Relaxed structures: amorphous Ti67Ge33 oxide

A learned potential made each cell by melting and quenching, and DFT then relaxed it at 0 K.

A cell of the glass, with its volume free (Ge11O66Ti22), relaxed in r2SCAN+rVV10:
99
Lattice="10.8714 0 0 0 10.8714 0 0 0 10.8714" pbc="T T T"
Ti 3.175 7.608 0.056
O 3.644 9.329 0.2
O 6.974 2.405 0.302
O 7.919 7.688 0.385
Ge 6.284 8.224 0.414
O 7.988 4.924 0.496
O 5.267 4.153 0.631
O 10.224 6.585 0.622
O 9.751 1.922 0.68
O 2.663 5.752 0.723
Ge 3.489 4.181 0.766
Ti 3.308 0.112 0.871
O 1.578 0.223 1.257
O 4.482 1.592 1.323
O 10.282 9.322 1.412
Ti 6.903 4.168 1.81
O 5.854 8.831 1.973
O 10.705 4.205 2.146
O 3.398 7.693 2.168
O 6.758 0.664 2.326
Ge 10.348 5.915 2.256
Ti 9.874 2.59 2.369
Ti 0.169 10.592 2.424
O 3.027 4.058 2.473
Ti 2.617 6.088 2.643
O 8.275 3.236 2.729
O 6.554 5.71 2.675
O 3.857 10.595 2.667
O 9.389 0.494 2.864
Ti 5.192 1.17 2.989
O 0.948 6.508 3.062
O 5.646 3.119 3.169
O 9.052 6.346 3.322
Ti 4.454 8.868 3.271
O 0.617 1.74 3.405
Ti 7.818 10.581 3.505
Ti 7.41 6.986 3.771
O 7.926 8.809 3.758
O 0.627 9.604 3.866
Ge 4.283 3.869 4.026
O 3.827 5.639 4
O 3.549 2.201 4.21
O 5.411 7.661 4.317
O 5.73 10.586 4.39
Ge 1.839 1.883 4.639
O 3.14 8.821 4.68
O 8.073 0.65 5.124
Ti 1.646 9.49 5.326
O 7.046 6.346 5.479
O 1.969 0.39 5.565
Ti 4.877 6.415 5.611
O 4.93 4.42 5.686
O 1.568 3.149 5.835
O 5.827 2.084 5.927
Ti 6.304 0.448 6.013
O 3.188 6.486 6.352
Ti 9.033 1.329 6.636
O 9.649 3.075 6.588
O 9.286 6.984 6.586
O 10.321 0.211 6.875
O 0.685 8.881 6.936
Ti 7.545 7.169 7.151
O 5.509 7.257 7.231
Ti 5.672 3.446 7.315
O 7.316 4.147 7.346
O 3.657 2.026 7.428
O 7.553 0.716 7.514
Ge 2.061 2.825 7.506
O 7.661 8.956 7.472
O 5.331 10.565 7.54
Ge 10.553 7.578 7.607
Ge 2.448 6.007 7.842
O 0.758 6.265 7.835
Ge 8.927 3.83 8.012
O 2.597 10.227 8.053
Ti 0.805 10.757 8.143
Ge 3.909 0.46 8.26
O 2.347 4.328 8.281
O 1.118 1.688 8.421
O 4.958 4.855 8.41
Ti 7.007 10.138 8.686
O 5.822 2.352 8.787
O 8.961 2.301 8.911
Ti 5.32 6.483 8.925
O 7.242 6.504 8.9
O 9.492 5.092 9.005
O 3.356 6.919 9.079
O 9.757 7.818 9.183
O 0.119 10.121 9.636
O 5.993 9.102 9.776
O 4.223 0.699 9.972
O 8.034 10.856 10.052
Ti 8.708 6.189 10.348
O 3.307 3.043 10.381
Ge 8.404 1.654 10.461
Ti 5.168 2.392 10.475
O 1.443 7.972 10.672
Ti 10.66 8.599 10.673
O 5.131 6.92 10.836

A cell of the glass, with its volume free (Ge11O66Ti22), relaxed in r2SCAN+rVV10:
99
Lattice="10.8435 0 0 0 10.8435 0 0 0 10.8435" pbc="T T T"
O 8.751 2.762 0.043
Ge 5.73 3.028 0.035
O 0.151 8.606 0.336
O 6.163 8.091 0.427
Ge 4.482 8.729 0.431
Ti 9.889 7.01 0.489
Ge 4.055 0.547 0.752
Ge 8.308 4.341 0.773
O 5.472 1.59 0.974
Ti 0.877 10.25 1.029
O 6.599 4.109 1.072
O 10.517 0.664 1.241
Ti 8.744 1.004 1.161
O 0.152 5.802 1.235
O 4.39 6.026 1.155
O 3.149 8.138 1.615
O 7.907 10.321 1.567
O 2.521 0.218 1.701
O 8.716 7.595 1.73
Ge 7.343 8.677 1.673
O 4.665 9.986 1.802
O 8.859 4.611 2.417
O 8.238 1.96 2.632
Ge 0.64 4.919 2.678
O 2.403 4.973 2.669
Ti 3.421 6.444 2.696
O 0.426 3.191 2.899
O 0.906 9.663 2.86
Ti 2.882 9.424 2.963
O 6.505 8.567 3.188
Ge 8.173 3.439 3.573
O 2.136 7.543 3.721
O 4.744 6.566 3.934
O 6.587 3.916 4.131
O 0.085 5.749 4.096
O 4.069 9.421 4.275
O 10.595 0.825 4.456
O 9.844 8.14 4.486
Ti 10.674 9.817 4.513
Ti 0.039 2.548 4.574
Ti 5.583 7.989 4.629
O 9.298 3.364 4.912
Ti 0.812 7.146 5.008
O 2.848 0.495 5.359
O 4.271 2.859 5.471
O 7.097 7.36 5.49
O 1.04 9.107 5.547
Ge 5.968 3.193 5.607
O 8.68 10.045 5.56
O 7.089 1.831 5.772
O 5.89 10.129 5.9
O 1.211 2.785 5.998
Ti 8.622 8.061 6.009
O 1.848 6.065 6.115
Ge 7.357 0.166 6.242
O 4.332 8.111 6.246
Ti 4.025 10.105 6.155
Ti 2.974 1.957 6.383
O 9.966 6.825 6.663
O 6.022 4.34 6.914
O 4.188 0.9 7.468
O 8.052 8.698 7.715
O 9.787 1.937 7.839
Ti 2.06 5.584 7.8
O 3.08 9.567 7.77
O 1.706 1.167 7.929
Ti 0.549 2.728 7.95
O 0.251 4.685 7.913
O 7.682 0.407 7.991
O 2.596 3.558 8.028
O 7.755 6.266 8
Ti 3.882 7.814 7.992
O 3.875 5.964 8.057
Ti 9.655 5.827 8.161
O 1.821 7.44 8.326
O 8.539 4.023 8.411
Ge 6.861 4.681 8.388
O 10.403 9.694 8.446
O 5.626 8.324 8.524
Ti 2.98 0.256 8.85
Ge 8.694 9.934 8.901
Ti 8.416 2.117 9
Ti 7.019 7.571 9.214
O 6.534 2.889 9.281
Ti 0.724 8.623 9.292
O 10.356 7.03 9.391
O 6.003 5.722 9.593
O 0.742 2.838 9.781
Ti 2.468 3.377 9.846
O 2.306 5.217 10.007
O 3.764 7.657 10.037
O 8.741 0.537 10.064
O 8.248 8.7 10.135
O 1.697 10.089 10.074
O 4.356 10.237 10.211
O 3.167 1.568 10.304
Ti 4.125 5.787 10.274
O 4.271 3.838 10.455
O 8.663 5.687 10.578

A cell of the glass, with its volume free (Ge11O68Ti23), relaxed in r2SCAN+rVV10:
102
Lattice="10.8159 0 0 0 10.8159 0 0 0 10.8159" pbc="T T T"
Ge 3.36 1.902 0.128
Ti 2.203 7.162 0.076
O 7.683 10.409 0.306
O 9.399 8.13 0.407
O 1.332 8.898 0.389
Ti 4.364 4.984 0.534
Ti 7.622 3.956 0.566
O 8.809 5.317 0.609
O 10.379 10.731 0.624
Ti 0.986 4.219 0.827
O 2.607 0.384 0.917
Ti 8.76 0.805 1.045
O 0.688 6.21 1.06
O 2.224 2.935 1.163
O 6.13 4.679 1.168
Ge 9.79 6.646 1.245
O 3.54 6.74 1.223
Ge 6.895 9.063 1.177
O 4.433 1.847 1.72
Ti 1.099 10.372 1.782
O 7.624 2.478 1.883
O 5.533 9.868 1.92
Ti 4.046 10.768 2.202
O 10.659 3.766 2.292
O 3.666 4.578 2.431
O 7.706 8.196 2.467
O 8.644 0.171 2.734
O 0.314 9.038 2.822
O 2.715 9.654 2.779
O 0.568 0.92 2.996
O 9.73 6.281 2.969
Ti 3.835 2.824 3.186
O 5.414 7.046 3.179
Ti 3.796 6.264 3.333
Ge 7.095 2.879 3.556
Ge 9.925 4.145 3.79
O 2.333 7.22 3.782
O 4.271 0.78 3.874
O 5.447 3.3 3.873
O 8.17 4.224 3.895
Ge 6.771 7.803 4.007
Ti 1.498 8.786 4.143
O 2.38 2.443 4.36
Ti 8.023 10.778 4.399
O 6.593 9.532 4.534
Ge 9.805 6.927 4.609
Ti 0.933 1.384 4.651
O 7.426 1.616 4.708
O 10.449 2.865 5.021
O 3.997 5.51 5.01
O 8.149 7.193 4.971
O 1.88 10.529 5.007
O 10.413 5.292 5.126
O 0.081 8.096 5.185
Ti 3.67 0.211 5.52
O 9.378 10.524 5.51
O 5.898 7.47 5.689
O 3.84 9.2 6.037
Ge 5.019 6.043 6.304
O 5.458 0.239 6.378
Ti 5.848 9.315 6.487
O 0.344 0.757 6.648
Ti 10.645 3.933 6.7
O 3.186 1.246 6.938
O 7.677 9.334 6.968
O 5.921 4.768 7.06
O 9.566 6.793 7.224
O 1.58 8.037 7.172
Ti 9.647 10.686 7.378
O 1.031 2.881 7.469
O 0.9 5.288 7.64
O 4.257 6.984 7.585
O 9.223 3.703 7.734
Ge 8.323 7.925 7.789
Ti 3.173 8.582 7.797
Ge 0.398 6.96 7.857
O 8.494 1.103 8.043
O 3.481 4.199 8.037
Ti 1.551 0.928 8.097
O 5.428 2.146 8.129
O 5.202 9.36 8.309
Ti 4.57 0.499 8.362
O 6.978 7.093 8.428
Ti 5.238 3.862 8.541
O 2.772 10.293 8.452
O 9.478 9.034 8.58
Ge 8.44 2.636 8.899
Ti 1.921 4.007 8.852
O 0.218 10.738 8.925
Ti 5.377 7.432 9.335
O 2.294 2.098 9.42
O 7.115 3.682 9.512
O 0.534 7.395 9.526
O 3.371 7.891 9.62
O 5.111 5.674 9.783
O 4.534 0.719 10.11
O 0.348 3.801 10.089
Ti 10.607 9.178 10.21
O 4.377 3.373 10.421
O 2.438 5.192 10.38
O 8.875 2.303 10.584
O 6.15 8.04 10.815

A cell of the glass, with its volume free (Ge11O66Ti22), relaxed in r2SCAN+rVV10:
99
Lattice="10.9079 0 0 0 10.9079 0 0 0 10.9079" pbc="T T T"
O 9.232 5.601 0.042
Ti 0.889 1.876 0.087
O 6.421 9.655 0.162
Ge 5.288 0.098 0.339
O 1.807 8.634 0.372
O 3.816 10.075 0.485
Ti 0.128 9.486 0.583
O 7.954 1.211 0.675
O 9.551 8.533 0.826
O 10.906 0.421 1.018
O 4.44 7.744 1.223
Ti 3.55 6.013 1.643
O 5.489 0.919 1.888
O 1.093 2.388 1.891
Ti 3.017 9.154 2.039
Ge 7.233 0.902 2.24
O 5.208 5.438 2.161
O 2.432 7.326 2.427
O 0.983 9.55 2.44
O 2.636 0.445 2.526
O 8.045 6.332 2.468
O 10.253 4.476 2.597
O 2.253 4.9 2.623
O 7.31 10.127 2.82
Ti 0.647 0.683 2.895
O 10.819 7.122 3.104
O 4.541 2.897 3.206
Ti 0.923 3.804 3.206
Ge 6.469 6.058 3.207
Ge 9.534 5.91 3.313
O 7.866 2.033 3.387
O 9.922 10.645 3.465
Ge 3.468 1.578 3.584
O 3.855 9.178 3.595
Ti 1.765 6.521 4.042
O 6.059 7.547 4.002
Ti 0.018 8.85 4.004
O 10.539 2.174 4.205
Ge 8.386 9.958 4.173
O 2.003 2.372 4.289
O 6.633 4.713 4.339
Ge 5.38 3.553 4.605
O 9.176 8.492 4.631
O 0.852 5.038 4.73
O 3.512 6.523 4.678
O 1.123 10.678 4.684
Ti 4.528 7.937 4.929
O 4.009 0.645 5.006
Ti 8.767 1.808 5.009
O 9.241 5.658 5.022
O 1.294 8.043 4.962
O 7.932 0.182 5.415
O 6.053 2.197 5.497
Ge 2.612 10.622 5.606
O 4.106 4.151 5.664
Ti 0.69 2.024 5.851
O 8.48 3.245 6.038
O 3.341 9.17 6.179
Ti 10.407 5.134 6.327
O 10.095 1.143 6.508
O 0.531 3.531 6.714
O 5.232 7.711 6.666
O 2.005 0.942 6.777
Ti 5.623 1.224 6.975
O 0.179 6.616 6.983
O 10.663 9.493 7.139
O 5.755 10.347 7.192
Ge 4.413 4.064 7.374
Ti 4.588 9.034 7.646
Ti 7.726 3.681 7.677
O 6.09 4.482 7.678
O 4.195 2.302 7.773
O 7.047 1.862 7.86
O 9.24 4.838 7.914
Ti 10.339 0.136 8.134
Ti 0.196 8.067 8.126
O 3.213 5.026 8.152
O 2.011 8.223 8.519
O 3.41 10.611 8.461
Ti 2.527 1.343 8.693
O 0.605 1.403 8.793
O 8.819 0.29 9.072
O 9.572 7.629 9.141
O 0.659 5.234 9.439
O 4.45 8.399 9.423
O 8.212 3.241 9.49
Ge 2.293 4.697 9.608
O 0.355 9.773 9.621
Ti 9.879 4.481 9.734
Ti 7.637 1.48 9.811
Ti 2.469 9.478 9.77
O 5.744 1.158 9.943
O 2.348 2.952 9.936
O 2.199 0.569 10.358
O 6.858 7.091 10.482
O 10.519 3.036 10.633
Ti 8.691 7.297 10.647
Ge 5.53 8.156 10.81
O 3.164 5.487 10.889

A cell of the glass, with its volume free (Ge11O66Ti22), relaxed in r2SCAN+rVV10:
99
Lattice="10.9065 0 0 0 10.9065 0 0 0 10.9065" pbc="T T T"
O 2.069 1.107 0.006
O 0.045 3.042 0.135
O 0.859 6.6 0.229
O 9.895 0.227 0.321
O 4.715 2.047 0.331
O 7.117 10.566 0.267
Ge 4.072 8.275 0.637
Ti 10.041 9.313 0.552
O 8.56 2.274 0.693
Ti 4.752 3.779 0.684
O 8.745 4.851 0.655
Ti 2.146 5.641 1.041
O 8.567 8.503 1.213
O 3.6 6.741 1.307
Ti 6.847 9.031 1.398
Ti 10.29 1.729 1.504
O 0.402 9.164 1.712
O 4.708 9.578 1.652
O 6.341 3.817 1.798
Ti 8.089 4.167 2.233
O 6.164 7.437 2.154
O 1.053 2.381 2.307
O 3.951 3.814 2.348
O 1.149 4.952 2.301
O 9.65 3.153 2.795
O 10.672 0.441 2.869
O 6.966 9.944 3.018
O 2.888 0.411 3.148
O 5.429 1.407 3.121
O 7.979 5.677 3.155
Ti 4.608 10.734 3.152
Ge 0.326 3.807 3.379
Ti 5.306 3.193 3.452
Ge 6.513 6.543 3.615
Ti 0.114 9.373 3.564
Ti 1.353 1.132 3.747
O 1.077 7.846 3.786
O 9.382 8.988 4.133
O 7.106 3.337 4.223
O 10.595 5.191 4.339
O 5.339 5.41 4.262
O 2.532 5.483 4.368
Ge 7.695 9.226 4.46
Ge 0.981 6.322 4.588
O 0.983 2.767 4.718
O 4.759 9.913 4.766
O 0.921 10.504 4.826
O 6.932 7.699 4.876
O 4.428 3.134 5.086
Ti 3.832 5.061 5.469
Ge 7.319 3.635 5.92
O 7.398 10.189 5.893
O 8.196 5.141 6.205
O 0.932 6.687 6.289
Ti 5.596 10.215 6.344
O 2.426 1.272 6.425
O 8.112 2.211 6.536
O 3.777 6.534 6.541
O 2.722 3.906 6.658
O 2.394 9.117 6.661
O 5.247 0.985 6.793
O 10.838 1.293 6.837
Ti 3.895 2.266 6.756
Ti 1.079 2.934 6.777
Ti 1.094 10.46 6.82
O 10.629 4.104 6.865
Ge 2.356 7.426 7.021
O 10.391 9.537 7.013
O 5.919 3.937 7.068
Ti 9.457 5.337 7.495
Ti 9.208 1.274 7.606
O 5.328 9.049 7.723
O 9.832 7.103 7.939
O 5.946 6.446 8.211
Ge 9.361 8.932 8.328
O 3.964 2.484 8.626
O 1.294 2.765 8.624
Ge 6.37 4.809 8.579
O 1.422 10.616 8.611
O 1.951 7.051 8.695
O 8.763 10.679 8.704
O 8.134 4.63 8.783
Ge 6.15 8.038 8.858
O 7.847 8.317 9.023
O 9.289 2.245 9.107
O 6.75 1.653 9.321
O 10.526 5.069 9.297
Ti 0.339 6.81 9.435
O 4.325 10.811 9.523
Ge 5.047 1.495 9.58
O 10.477 8.618 9.764
Ti 2.586 10.56 9.95
O 5.603 4.41 10.063
Ti 9.39 3.851 10.223
Ti 8.105 0.87 10.35
Ti 1.738 2.776 10.296
O 5.586 8.167 10.558
O 2.673 8.922 10.746
O 2.808 4.256 10.881

A cell of the glass, with its volume free (Ge11O68Ti23), relaxed in r2SCAN+rVV10:
102
Lattice="10.6302 0 0 0 10.6302 0 0 0 10.6302" pbc="T T T"
O 10.489 2.404 0.042
O 3.347 8.263 0.005
O 5.411 4.914 0.138
Ti 3.767 1.755 0.371
O 5.47 2.2 0.53
Ge 2.493 9.649 0.685
O 1.567 0.781 0.772
O 3.949 0.047 1.032
O 7.804 3.676 0.983
O 2.423 6.053 0.972
O 6.935 10.618 1.007
O 8.252 7.849 1.065
O 10.588 7.263 1.209
Ti 7.013 1.795 1.351
O 2.858 2.935 1.435
Ti 6.616 8.865 1.37
Ti 1.085 2.87 1.458
Ge 6.377 4.599 1.534
O 0.58 4.404 2.344
O 6.527 6.188 2.26
O 5.061 8.575 2.279
Ti 1.331 6.211 2.398
O 2.185 9.325 2.404
O 10.249 9.893 2.435
Ti 9.532 8.237 2.552
O 6.013 3.339 2.711
O 0.533 1.947 2.996
O 7.678 9.069 3.079
Ti 1.056 0.071 3.254
O 7.552 1.465 3.255
Ti 4.082 9.695 3.313
O 0.281 7.49 3.64
O 2.521 6.101 3.67
O 5.484 0.079 3.785
O 2.966 0.778 3.804
O 8.794 3.698 3.839
Ge 7.007 6.412 3.939
O 8.725 6.728 3.867
Ti 10.486 3.466 4.085
Ge 7.299 10.497 4.092
Ti 7.004 3.18 4.354
O 3.021 3.499 4.644
O 6.636 4.917 4.757
O 6.089 7.604 4.819
O 3.467 8.686 4.78
O 0.458 5.078 4.871
O 0.986 10.035 4.901
O 8.97 10.514 4.922
Ti 3.743 1.883 5.095
Ti 2.512 5.123 5.33
Ti 10.122 6.631 5.272
O 5.521 2.516 5.455
O 10.568 2.456 5.635
Ge 1.985 8.813 5.678
O 6.797 10.166 5.851
O 3.935 6.066 5.997
O 0.991 7.412 6.148
O 7.824 2.927 6.204
Ge 5.297 7.04 6.275
O 8.651 7.926 6.298
O 4.153 0.263 6.352
Ti 8.772 9.841 6.569
O 9.291 5.576 6.686
O 2.902 2.15 6.833
Ge 9.409 2.534 6.901
O 2.027 4.547 7.004
Ti 5.628 10.285 7.235
Ti 6.233 2.929 7.344
O 6.495 6.184 7.285
O 5.085 8.417 7.354
O 2.264 9.32 7.372
O 10.344 9.492 7.36
O 8.908 0.972 7.602
Ti 8.36 6.706 7.64
Ti 2.874 0.536 7.899
O 4.783 4 7.916
O 6.138 1.336 8.038
Ge 3.014 3.551 8.086
O 9.793 3.412 8.332
O 7.412 9.7 8.293
O 1.124 1.019 8.449
Ti 0.781 8.449 8.437
O 7.187 3.84 8.716
O 1.63 6.939 8.92
O 9.702 7.51 8.869
O 4.254 10.221 8.85
Ti 6.033 5.314 9.096
O 4.317 6.455 9.079
Ge 8.162 0.381 9.182
O 3.374 1.981 9.196
Ti 4.599 8.393 9.338
O 7.614 6.239 9.505
O 2.511 4.304 9.62
Ti 8.98 3.531 9.948
Ge 2.747 6.021 9.892
Ge 0.401 0.687 10.013
O 1.253 9.503 9.958
O 9.546 10.371 10.061
O 7.936 1.799 10.184
O 6.054 8.379 10.283
O 9.751 5.05 10.535
Ti 9.29 6.806 10.531
